Relaxed structures from a DFT study of Bi on Ge's site at the coherent twin boundary on (111) in Ge (Fd-3m)

They can include metastable forms, forms that only their symmetry keeps from distorting, and reference structures, such as a clean host or a free molecule. Many lattices were held, and may come from another functional. Learned potentials proposed many of the starting structures, and made any amorphous part.

A periodic cell with the fault and a point defect at one site (1 Bi and 239 Ge atoms, charge +1), relaxed in r2SCAN:
240
Lattice="12.0491 -6.9566 0 0 13.9131 0 0 0 32.8123" pbc="T T T"
Ge 6.027 -3.479 2.442
Ge 10.003 -3.435 2.437
Bi 0 0 2.445
Ge 4.073 0.011 2.438
Ge 8.033 0 2.441
Ge 10.023 3.424 2.437
Ge 2.047 3.522 2.437
Ge 6.022 3.477 2.442
Ge 0.001 6.958 2.442
Ge 4.017 6.957 2.441
Ge 7.977 6.968 2.437
Ge 2.026 10.38 2.437
Ge 8.029 -4.635 3.283
Ge 2.199 -1.269 3.35
Ge 6.054 -1.168 3.276
Ge 10.037 -1.131 3.277
Ge 4.022 2.322 3.283
Ge 8.011 2.3 3.277
Ge 0.001 2.539 3.349
Ge 2.015 5.827 3.277
Ge 5.998 5.788 3.277
Ge 0.001 9.27 3.282
Ge 4.04 9.257 3.277
Ge 9.852 5.688 3.35
Ge 8.024 -4.634 5.736
Ge 6.028 -1.16 5.733
Ge 10.039 -1.157 5.733
Ge 4.024 2.323 5.736
Ge 8.031 2.315 5.734
Ge 2.01 5.8 5.733
Ge 6.021 5.796 5.733
Ge 0 9.265 5.736
Ge 4.018 9.272 5.733
Ge 2.027 -1.171 5.786
Ge 0 2.34 5.786
Ge 10.022 5.786 5.786
Ge 10.03 -5.791 6.56
Ge 4.039 -2.332 6.583
Ge 8.035 -2.315 6.56
Ge 2.02 1.166 6.56
Ge 6.027 1.156 6.56
Ge 10.038 1.159 6.56
Ge 4.015 4.641 6.56
Ge 8.012 4.625 6.583
Ge 0.001 4.663 6.582
Ge 2.013 8.116 6.56
Ge 6.023 8.113 6.56
Ge 0.001 11.581 6.56
Ge 10.041 -5.797 9.04
Ge 8.035 -2.319 9.038
Ge 2.01 1.16 9.04
Ge 6.024 1.158 9.038
Ge 10.041 1.161 9.038
Ge 4.015 4.638 9.038
Ge 2.01 8.118 9.038
Ge 6.026 8.114 9.038
Ge 0.001 11.593 9.04
Ge 4.026 -2.324 9.055
Ge 0.001 4.649 9.055
Ge 8.024 4.632 9.055
Ge 8.031 -4.638 9.858
Ge 2.01 -1.161 9.856
Ge 6.03 -1.159 9.864
Ge 10.037 -1.156 9.864
Ge 0 2.321 9.857
Ge 4.017 2.319 9.858
Ge 8.031 2.313 9.864
Ge 2.012 5.801 9.864
Ge 6.019 5.798 9.864
Ge 10.038 5.795 9.857
Ge 0 9.274 9.858
Ge 4.018 9.269 9.864
Ge 8.034 -4.637 12.313
Ge 2.009 -1.159 12.312
Ge 6.028 -1.158 12.317
Ge 10.04 -1.157 12.317
Ge 0.001 2.32 12.312
Ge 4.017 2.319 12.313
Ge 8.033 2.317 12.317
Ge 2.011 5.799 12.317
Ge 6.023 5.799 12.317
Ge 10.042 5.797 12.312
Ge 0.001 9.276 12.313
Ge 4.018 9.273 12.317
Ge 6.025 -3.478 13.128
Ge 10.041 -3.478 13.127
Ge 0 0 13.126
Ge 4.017 0 13.127
Ge 8.033 0 13.135
Ge 2.008 3.478 13.127
Ge 6.024 3.478 13.128
Ge 10.041 3.478 13.127
Ge 0 6.957 13.128
Ge 4.016 6.957 13.135
Ge 8.033 6.956 13.127
Ge 2.008 10.435 13.127
Ge 6.025 -3.478 15.584
Ge 10.042 -3.478 15.584
Ge 0.001 0 15.583
Ge 4.017 0 15.584
Ge 8.033 0 15.589
Ge 2.009 3.478 15.584
Ge 6.025 3.479 15.584
Ge 10.042 3.479 15.584
Ge 0.001 6.957 15.584
Ge 4.017 6.957 15.589
Ge 8.034 6.957 15.584
Ge 2.009 10.435 15.584
Ge 10.041 -5.797 16.399
Ge 4.016 -2.319 16.399
Ge 8.033 -2.32 16.4
Ge 2.008 1.159 16.399
Ge 6.024 1.16 16.4
Ge 10.041 1.16 16.4
Ge 0 4.637 16.399
Ge 4.016 4.637 16.4
Ge 8.033 4.638 16.399
Ge 2.007 8.117 16.4
Ge 6.025 8.116 16.4
Ge 0 11.594 16.399
Ge 10.041 -5.797 18.855
Ge 4.017 -2.318 18.855
Ge 8.033 -2.319 18.856
Ge 2.009 1.16 18.855
Ge 6.024 1.16 18.856
Ge 10.042 1.16 18.856
Ge 0.001 4.638 18.856
Ge 4.017 4.638 18.856
Ge 8.033 4.638 18.855
Ge 2.008 8.117 18.856
Ge 6.026 8.117 18.856
Ge 0.001 11.595 18.855
Ge 8.033 -4.638 19.671
Ge 2.008 -1.159 19.669
Ge 6.025 -1.159 19.669
Ge 10.04 -1.159 19.669
Ge 0 2.319 19.669
Ge 4.016 2.319 19.671
Ge 8.033 2.319 19.669
Ge 2.008 5.797 19.669
Ge 6.024 5.797 19.669
Ge 10.041 5.797 19.669
Ge 0 9.276 19.671
Ge 4.016 9.275 19.669
Ge 8.034 -4.636 22.124
Ge 2.009 -1.158 22.123
Ge 6.026 -1.158 22.122
Ge 10.041 -1.158 22.122
Ge 0.001 2.32 22.124
Ge 4.018 2.32 22.124
Ge 8.034 2.319 22.122
Ge 2.01 5.798 22.122
Ge 6.026 5.799 22.122
Ge 10.042 5.798 22.123
Ge 0.001 9.276 22.125
Ge 4.017 9.276 22.122
Ge 6.023 -3.477 22.939
Ge 10.041 -3.477 22.941
Ge 0 0.001 22.942
Ge 4.017 0 22.941
Ge 8.033 0.001 22.942
Ge 2.008 3.479 22.941
Ge 6.026 3.48 22.939
Ge 10.041 3.479 22.941
Ge 0 6.955 22.939
Ge 4.017 6.957 22.942
Ge 8.033 6.957 22.941
Ge 2.009 10.435 22.941
Ge 6.02 -3.475 25.415
Ge 10.04 -3.477 25.418
Ge 0 0.001 25.42
Ge 4.018 0.001 25.418
Ge 8.033 0.001 25.419
Ge 2.009 3.48 25.418
Ge 6.029 3.481 25.415
Ge 10.041 3.477 25.418
Ge 0 6.952 25.415
Ge 4.017 6.957 25.42
Ge 8.031 6.957 25.418
Ge 2.009 10.434 25.418
Ge 8.028 -4.634 26.228
Ge 2.01 -1.159 26.236
Ge 6.026 -1.158 26.239
Ge 10.041 -1.158 26.239
Ge 0.001 2.321 26.236
Ge 4.022 2.323 26.228
Ge 8.034 2.32 26.239
Ge 2.01 5.798 26.239
Ge 6.025 5.799 26.239
Ge 10.041 5.797 26.236
Ge 0.001 9.271 26.228
Ge 4.017 9.276 26.239
Ge 8.019 -4.63 28.678
Ge 2.012 -1.161 28.69
Ge 6.025 -1.158 28.694
Ge 10.039 -1.159 28.694
Ge 0 2.323 28.69
Ge 4.03 2.327 28.678
Ge 8.033 2.318 28.694
Ge 2.01 5.797 28.694
Ge 6.024 5.798 28.694
Ge 10.037 5.795 28.69
Ge 0 9.26 28.679
Ge 4.015 9.274 28.694
Ge 10.027 -5.788 29.481
Ge 4.019 -2.32 29.509
Ge 8.032 -2.317 29.511
Ge 2.023 1.168 29.481
Ge 6.026 1.16 29.511
Ge 10.041 1.159 29.511
Ge 0 4.641 29.509
Ge 4.018 4.639 29.511
Ge 8.031 4.637 29.509
Ge 2.009 8.115 29.511
Ge 6.024 8.117 29.511
Ge 0 11.578 29.481
Ge 10 -5.773 31.934
Ge 2.05 1.183 31.934
Ge 0 11.546 31.934
Ge 4.025 -2.324 31.967
Ge 8.031 -2.317 31.97
Ge 6.028 1.16 31.97
Ge 10.041 1.156 31.97
Ge 0 4.647 31.967
Ge 4.019 4.64 31.97
Ge 8.025 4.633 31.967
Ge 2.009 8.113 31.97
Ge 6.022 8.117 31.97
Ge 0.001 0 32.56
Ge 6.03 -3.48 32.797
Ge 10.045 -3.466 32.79
Ge 4.026 -0.008 32.79
Ge 8.034 0 32.795
Ge 2.005 3.49 32.79
Ge 6.021 3.476 32.797
Ge 10.03 3.476 32.79
Ge 8.025 6.948 32.79
Ge 0.001 6.962 32.797
Ge 4.017 6.957 32.795
Ge 2.021 10.433 32.79

A periodic cell with the fault and a point defect at one site (1 Bi and 239 Ge atoms, charge +1), relaxed in r2SCAN:
240
Lattice="12.0491 -6.9566 0 0 13.9131 0 0 0 32.8123" pbc="T T T"
Ge 10.024 -3.423 0.001
Ge 4.074 -0.011 0.001
Ge 8.033 0 -0.003
Ge 10.003 3.435 0.001
Ge 2.027 3.534 0.001
Ge 7.976 6.946 0.001
Ge 4.017 6.957 -0.003
Ge 2.047 10.392 0.001
Ge 6.02 -3.476 2.453
Ge 10.029 -3.475 2.46
Ge 4.025 0.009 2.46
Ge 8.032 0 2.456
Ge 2.02 3.482 2.46
Ge 6.029 3.481 2.453
Ge 10.044 3.466 2.461
Ge 0 6.952 2.452
Ge 4.016 6.957 2.456
Ge 8.024 6.966 2.461
Ge 2.005 10.423 2.46
Ge 0 0.001 2.69
Ge 8.025 -4.632 3.282
Ge 2.05 -1.183 3.314
Ge 6.028 -1.16 3.279
Ge 10.041 -1.156 3.279
Ge 4.025 2.324 3.282
Ge 8.03 2.317 3.279
Ge 0.001 2.368 3.315
Ge 2.009 5.801 3.279
Ge 6.022 5.796 3.279
Ge 10 5.773 3.314
Ge 0 9.267 3.282
Ge 4.02 9.274 3.279
Ge 8.03 -4.636 5.737
Ge 6.025 -1.16 5.735
Ge 10.04 -1.158 5.735
Ge 4.018 2.32 5.737
Ge 8.031 2.318 5.735
Ge 2.008 5.799 5.735
Ge 6.023 5.797 5.735
Ge -0.001 9.273 5.737
Ge 4.017 9.275 5.735
Ge 2.021 -1.167 5.765
Ge -0.001 2.335 5.765
Ge 10.026 5.789 5.765
Ge 10.037 -5.794 6.56
Ge 4.029 -2.326 6.572
Ge 8.034 -2.317 6.556
Ge 2.012 1.162 6.56
Ge 6.025 1.158 6.556
Ge 10.039 1.16 6.556
Ge 4.015 4.64 6.556
Ge 8.02 4.631 6.572
Ge 0 4.653 6.572
Ge 2.01 8.117 6.556
Ge 6.024 8.115 6.556
Ge 0 11.59 6.56
Ge 10.04 -5.796 9.038
Ge 4.021 -2.321 9.045
Ge 8.034 -2.319 9.034
Ge 2.009 1.16 9.038
Ge 6.024 1.159 9.034
Ge 10.04 1.161 9.034
Ge 0 4.643 9.046
Ge 4.015 4.638 9.034
Ge 8.028 4.635 9.046
Ge 2.009 8.117 9.034
Ge 6.025 8.116 9.034
Ge 0 11.594 9.038
Ge 8.031 -4.637 9.854
Ge 2.009 -1.16 9.855
Ge 6.027 -1.159 9.857
Ge 10.038 -1.157 9.857
Ge -0.001 2.32 9.855
Ge 4.017 2.319 9.854
Ge 8.031 2.315 9.857
Ge 2.01 5.8 9.857
Ge 6.02 5.798 9.857
Ge 10.039 5.796 9.855
Ge -0.001 9.274 9.854
Ge 4.016 9.272 9.857
Ge 8.033 -4.637 12.309
Ge 2.009 -1.159 12.309
Ge 6.026 -1.158 12.311
Ge 10.04 -1.158 12.311
Ge 0 2.319 12.309
Ge 4.017 2.319 12.309
Ge 8.033 2.318 12.311
Ge 2.01 5.799 12.311
Ge 6.024 5.798 12.311
Ge 10.041 5.798 12.31
Ge 0 9.276 12.309
Ge 4.017 9.274 12.311
Ge 6.025 -3.478 13.123
Ge 10.041 -3.478 13.123
Ge 0 0 13.124
Ge 4.017 0 13.123
Ge 8.033 0 13.127
Ge 2.008 3.479 13.123
Ge 6.024 3.478 13.123
Ge 10.041 3.478 13.123
Ge 0 6.957 13.123
Ge 4.016 6.957 13.127
Ge 8.032 6.957 13.124
Ge 2.008 10.435 13.123
Ge 6.025 -3.478 15.58
Ge 10.041 -3.478 15.58
Ge 0 0 15.581
Ge 4.017 0 15.58
Ge 8.033 0 15.583
Ge 2.009 3.478 15.58
Ge 6.025 3.479 15.58
Ge 10.042 3.479 15.58
Ge 0 6.957 15.58
Ge 4.017 6.957 15.583
Ge 8.033 6.957 15.58
Ge 2.008 10.435 15.58
Ge 10.041 -5.797 16.396
Ge 4.016 -2.319 16.395
Ge 8.033 -2.32 16.396
Ge 2.008 1.159 16.396
Ge 6.024 1.16 16.395
Ge 10.041 1.159 16.395
Ge 0 4.637 16.395
Ge 4.016 4.637 16.396
Ge 8.033 4.638 16.395
Ge 2.007 8.116 16.396
Ge 6.025 8.116 16.396
Ge 0 11.594 16.396
Ge 10.041 -5.797 18.853
Ge 4.017 -2.319 18.852
Ge 8.033 -2.32 18.852
Ge 2.009 1.159 18.852
Ge 6.025 1.16 18.852
Ge 10.042 1.159 18.852
Ge 0.001 4.637 18.852
Ge 4.018 4.637 18.852
Ge 8.034 4.638 18.852
Ge 2.008 8.115 18.852
Ge 6.025 8.117 18.852
Ge 0.001 11.594 18.852
Ge 8.033 -4.638 19.668
Ge 2.008 -1.16 19.666
Ge 6.024 -1.159 19.665
Ge 10.04 -1.161 19.665
Ge 0 2.318 19.667
Ge 4.017 2.318 19.667
Ge 8.034 2.318 19.665
Ge 2.009 5.796 19.665
Ge 6.025 5.797 19.665
Ge 10.042 5.797 19.667
Ge 0 9.275 19.667
Ge 4.015 9.275 19.665
Ge 8.032 -4.637 22.122
Ge 2.01 -1.16 22.121
Ge 6.026 -1.158 22.119
Ge 10.041 -1.161 22.119
Ge 0.002 2.319 22.121
Ge 4.019 2.319 22.122
Ge 8.036 2.318 22.119
Ge 2.011 5.796 22.119
Ge 6.026 5.799 22.119
Ge 10.042 5.797 22.121
Ge 0.001 9.274 22.122
Ge 4.016 9.274 22.119
Ge 6.021 -3.477 22.935
Ge 10.041 -3.479 22.939
Ge 0.001 -0.001 22.941
Ge 4.017 -0.001 22.939
Ge 8.033 -0.001 22.939
Ge 2.009 3.477 22.939
Ge 6.029 3.48 22.935
Ge 10.041 3.477 22.939
Ge 0 6.952 22.935
Ge 4.017 6.956 22.939
Ge 8.033 6.956 22.939
Ge 2.008 10.434 22.939
Ge 6.017 -3.474 25.41
Ge 10.039 -3.478 25.416
Ge 0.001 -0.001 25.419
Ge 4.019 0.001 25.416
Ge 8.033 0 25.417
Ge 2.01 3.479 25.416
Ge 6.033 3.483 25.41
Ge 10.041 3.476 25.416
Ge 0 6.946 25.41
Ge 4.017 6.956 25.417
Ge 8.032 6.957 25.416
Ge 2.008 10.432 25.416
Ge 8.024 -4.632 26.221
Ge 2.011 -1.16 26.235
Ge 6.026 -1.158 26.237
Ge 10.041 -1.16 26.237
Ge 0.001 2.32 26.234
Ge 4.027 2.325 26.222
Ge 8.035 2.318 26.237
Ge 2.011 5.797 26.237
Ge 6.026 5.799 26.237
Ge 10.042 5.797 26.235
Ge 0.001 9.264 26.221
Ge 4.016 9.275 26.237
Ge 8.01 -4.625 28.671
Ge 2.019 -1.166 28.691
Ge 6.025 -1.157 28.692
Ge 10.037 -1.161 28.692
Ge -0.001 2.332 28.69
Ge 4.038 2.332 28.671
Ge 8.035 2.316 28.692
Ge 2.011 5.796 28.692
Ge 6.024 5.8 28.692
Ge 10.03 5.79 28.691
Ge 0 9.249 28.671
Ge 4.014 9.273 28.692
Ge 10.022 -5.786 29.461
Ge 4.024 -2.323 29.512
Ge 8.031 -2.315 29.513
Ge 2.027 1.171 29.461
Ge 6.029 1.16 29.513
Ge 10.039 1.155 29.513
Ge 0.001 4.646 29.511
Ge 4.019 4.642 29.513
Ge 8.026 4.633 29.512
Ge 2.011 8.112 29.513
Ge 6.02 8.116 29.514
Ge 0 11.573 29.461
Ge 9.85 -5.687 31.9
Ge 2.198 1.269 31.901
Ge 0 11.374 31.901
Ge 4.021 -2.321 31.968
Ge 8.011 -2.301 31.973
Ge 10.035 1.13 31.973
Ge 6.052 1.17 31.973
Ge 0 4.643 31.968
Ge 8.029 4.635 31.968
Ge 4.039 4.656 31.973
Ge 2.013 8.087 31.973
Ge 5.997 8.126 31.973
Ge 6.022 -3.477 32.808
Bi -0.001 0 32.805
Ge 6.028 3.481 32.808
Ge 0 6.954 32.807
